Relaxed structures from a DFT study of Ti at the coincidence interface of Ir(111) with O-terminated α-quartz SiO2(0001)

They can include metastable forms and reference structures, such as a clean host or a free molecule. Learned potentials proposed many of the starting structures, and made any amorphous part.

A slab (Ir77O48Si20Ti), relaxed in r2SCAN with the first 25 atoms held:
146
Lattice="9.5154 2.3545 0 -6.7967 7.0634 0 0 0 35.48" pbc="T T F"
Si 3.661 5.939 15.06
Si 1.976 1.242 15.155
Si 6.921 3.018 15.202
Si -1.114 5.531 15.216
O 3.867 4.544 15.885
O -5.101 6.904 15.916
O 6.925 4.425 15.984
O 2.847 6.952 16.038
O -1.066 4.178 16.082
O 1.692 2.418 16.311
O -1.355 6.789 16.251
O 6.952 1.861 16.377
Ir 4.201 4.455 17.87
Ir -5.232 6.776 17.913
Ir 0.219 2.044 17.989
Ir 2.89 2.078 17.992
Ir 5.61 2.068 18.002
Ir 8.272 2.054 17.991
Ir -3.903 4.432 18.013
Ir -1.19 4.361 18.028
Ir 1.52 4.444 18.036
Ir 6.935 4.45 17.953
Ir -2.529 6.747 17.958
Ir 0.112 6.715 18.015
Ir 2.864 6.812 17.964
O -1.039 1.632 6.499
O 3.728 2.915 6.5
O -4.229 4.861 6.526
O 0.68 6.34 6.507
O -1.399 2.83 7.514
O -4.852 6.01 7.457
O 0.126 7.46 7.521
O 3.145 3.933 7.604
Si -0.587 1.525 8.05
Si 4.142 2.726 8.054
Si -3.879 4.88 8.108
Si 0.962 6.186 8.093
O 0.942 1.608 8.489
O 5.608 3.06 8.578
O -2.446 5.327 8.646
O 2.395 6.426 8.742
O 3.526 1.544 8.961
O 0.174 5.122 9.008
O 8.185 2.907 9.09
O 4.988 6.159 9.126
Si 2.06 1.341 9.616
Si 6.706 2.781 9.725
Si -1.277 5.022 9.711
Si 3.526 6.044 9.821
O -4.831 6.916 10.245
O -1.457 3.534 10.308
O -0.256 8.36 10.317
O 3.298 4.566 10.437
O 1.865 2.393 10.827
O 6.532 3.852 10.931
O -1.367 6.075 10.934
O 3.447 7.107 11.032
Si -2.21 2.787 11.53
Si -5.529 6.185 11.521
Si -0.685 7.406 11.543
Si 2.509 3.679 11.554
O -6.774 7.064 12.049
O 1.282 4.501 12.217
O -3.248 3.76 12.28
O 0.668 7.04 12.353
O -1.777 8.106 12.488
O -1.097 2.329 12.596
O 3.567 3.22 12.681
O -4.462 6.011 12.726
Si -0.341 1.057 13.213
Si 1.255 5.793 13.2
Si -3.583 4.847 13.436
Si 4.417 2.133 13.512
O 2.784 5.936 13.696
O 1.009 1.568 13.915
O -2.246 5.497 14.062
O 8.233 2.719 14.317
O 5.637 2.868 14.254
O 0.323 5.649 14.5
O 3.489 1.397 14.611
O 5.119 6.504 14.637
Ir -1.186 1.297 20.096
Ir 4.239 1.307 20.115
Ir 5.588 3.658 20.105
Ir -3.907 6.012 20.122
Ir 1.523 6.013 20.11
Ir 4.229 6.015 20.138
Ir 2.893 8.372 20.094
Ir 1.534 1.281 20.174
Ir -2.571 3.625 20.157
Ir 0.168 3.636 20.182
Ir 2.901 3.655 20.163
Ir -1.206 5.981 20.188
Ir 0.159 8.353 20.213
Ir 0.164 0.499 22.354
Ir -1.199 2.846 22.351
Ir 1.529 2.849 22.392
Ir 4.24 2.849 22.355
Ir 6.962 2.848 22.381
Ir -2.556 5.212 22.373
Ir 0.163 5.202 22.366
Ir 2.887 5.209 22.365
Ir 5.595 5.197 22.375
Ir -3.918 7.556 22.36
Ir -1.192 7.564 22.392
Ir 1.526 7.557 22.355
Ir 4.239 7.556 22.381
Ir 0.169 2.068 24.605
Ir 2.881 2.07 24.612
Ir 5.598 2.071 24.611
Ir 8.323 2.071 24.602
Ir -3.916 4.419 24.6
Ir -1.21 4.426 24.576
Ir 1.523 4.416 24.607
Ir 4.256 4.426 24.576
Ir 6.971 4.42 24.598
Ir -5.275 6.759 24.571
Ir -2.562 6.783 24.602
Ir 0.165 6.772 24.603
Ir 2.878 6.767 24.596
Ir -1.181 1.293 26.814
Ir 4.228 1.289 26.812
Ir -2.558 3.642 26.793
Ir 5.597 3.647 26.794
Ir -3.917 5.989 26.799
Ir -1.199 5.985 26.793
Ir 1.525 5.978 26.806
Ir 4.242 5.992 26.808
Ir 0.166 8.346 26.826
Ir 2.891 8.347 26.787
Ir 1.523 1.307 26.86
Ir 0.185 3.626 26.851
Ir 2.862 3.624 26.865
Ir 0.131 0.494 28.975
Ir -1.221 2.839 28.974
Ir 4.266 2.824 28.976
Ir 6.977 2.863 28.988
Ir -2.531 5.191 28.974
Ir 0.179 5.235 28.974
Ir 2.884 5.238 28.98
Ir 5.577 5.199 28.976
Ir -3.888 7.543 28.978
Ir 1.525 7.543 28.987
Ir -1.21 7.569 28.987
Ir 4.247 7.589 28.977
Ti 1.525 2.852 29.057

A slab (Ir78O48Si20Ti), relaxed in r2SCAN with the first 25 atoms held:
147
Lattice="9.5154 2.3545 0 -6.7967 7.0634 0 0 0 35.48" pbc="T T F"
Si 3.661 5.939 15.06
Si 1.976 1.242 15.155
Si 6.921 3.018 15.202
Si -1.114 5.531 15.216
O 3.867 4.544 15.885
O -5.101 6.904 15.916
O 6.925 4.425 15.984
O 2.847 6.952 16.038
O -1.066 4.178 16.082
O 1.692 2.418 16.311
O -1.355 6.789 16.251
O 6.952 1.861 16.377
Ir 4.201 4.455 17.87
Ir -5.232 6.776 17.913
Ir 0.219 2.044 17.989
Ir 2.89 2.078 17.992
Ir 5.61 2.068 18.002
Ir 8.272 2.054 17.991
Ir -3.903 4.432 18.013
Ir -1.19 4.361 18.028
Ir 1.52 4.444 18.036
Ir 6.935 4.45 17.953
Ir -2.529 6.747 17.958
Ir 0.112 6.715 18.015
Ir 2.864 6.812 17.964
O -1.038 1.631 6.5
O 3.729 2.913 6.502
O -4.229 4.855 6.527
O 0.683 6.337 6.507
O -1.398 2.829 7.515
O -4.852 6.006 7.457
O 0.128 7.457 7.52
O 3.145 3.932 7.605
Si -0.586 1.525 8.051
Si 4.143 2.725 8.056
Si -3.878 4.877 8.108
Si 0.964 6.184 8.093
O 0.943 1.606 8.489
O 5.609 3.058 8.579
O -2.445 5.325 8.646
O 2.397 6.424 8.742
O 3.528 1.543 8.963
O 0.175 5.12 9.009
O 8.186 2.907 9.092
O 4.99 6.156 9.128
Si 2.061 1.339 9.617
Si 6.707 2.78 9.726
Si -1.276 5.021 9.711
Si 3.527 6.043 9.823
O -4.83 6.914 10.246
O -1.456 3.533 10.308
O -0.255 8.36 10.317
O 3.298 4.564 10.438
O 1.865 2.392 10.827
O 6.532 3.851 10.932
O -1.367 6.074 10.933
O 3.448 7.106 11.033
Si -2.21 2.787 11.53
Si -5.529 6.185 11.521
Si -0.684 7.405 11.543
Si 2.509 3.677 11.554
O -6.774 7.064 12.049
O 1.282 4.5 12.217
O -3.248 3.76 12.279
O 0.669 7.039 12.353
O -1.776 8.105 12.488
O -1.097 2.329 12.596
O 3.567 3.219 12.68
O -4.462 6.011 12.726
Si -0.341 1.057 13.213
Si 1.255 5.792 13.2
Si -3.583 4.847 13.436
Si 4.418 2.132 13.512
O 2.785 5.935 13.696
O 1.009 1.569 13.916
O -2.246 5.496 14.062
O 8.233 2.719 14.317
O 5.637 2.868 14.254
O 0.323 5.648 14.5
O 3.489 1.396 14.611
O 5.119 6.504 14.637
Ir -1.187 1.299 20.098
Ir 4.239 1.302 20.116
Ir 5.588 3.66 20.108
Ir -3.911 6.013 20.118
Ir 1.522 6.013 20.11
Ir 4.23 6.011 20.134
Ir 2.892 8.37 20.096
Ir 1.534 1.279 20.175
Ir -2.567 3.633 20.155
Ir 0.163 3.637 20.183
Ir 2.902 3.655 20.165
Ir -1.21 5.979 20.192
Ir 0.157 8.353 20.213
Ir 0.164 0.498 22.352
Ir -1.204 2.845 22.354
Ir 1.53 2.85 22.38
Ir 6.959 2.847 22.381
Ir 4.241 2.85 22.353
Ir -2.56 5.213 22.389
Ir 0.165 5.201 22.366
Ir 2.89 5.209 22.363
Ir 5.593 5.198 22.375
Ir -3.92 7.556 22.36
Ir -1.188 7.564 22.396
Ir 1.527 7.556 22.355
Ir 4.238 7.555 22.384
Ir 0.166 2.066 24.597
Ir 2.884 2.063 24.604
Ir 5.599 2.069 24.608
Ir 8.319 2.072 24.602
Ir -3.911 4.424 24.599
Ir -1.205 4.42 24.596
Ir 1.519 4.421 24.599
Ir 4.244 4.421 24.602
Ir 6.97 4.425 24.588
Ir -5.276 6.763 24.587
Ir -2.556 6.767 24.597
Ir 0.158 6.782 24.593
Ir 2.88 6.775 24.595
Ir -1.195 1.286 26.803
Ir 1.535 1.285 26.795
Ir 4.233 1.286 26.793
Ir -2.563 3.636 26.818
Ir 0.173 3.64 26.793
Ir 2.881 3.636 26.816
Ir 5.591 3.648 26.793
Ir -3.92 5.997 26.827
Ir -1.186 5.991 26.822
Ir 1.52 5.982 26.784
Ir 4.237 5.979 26.808
Ir 0.161 8.35 26.823
Ir 2.882 8.344 26.801
Ir 0.164 0.49 28.974
Ir -1.201 2.846 28.979
Ir 6.967 2.863 28.981
Ir -2.552 5.212 28.98
Ir 0.155 5.202 28.983
Ir 5.611 5.216 28.988
Ir -3.907 7.553 28.988
Ir -1.194 7.552 28.983
Ir 1.521 7.565 28.977
Ir 4.24 7.565 28.985
Ir 1.456 2.807 29.065
Ir 4.316 2.815 29.059
Ir 2.875 5.288 29.062
Ti 2.882 3.629 30.766
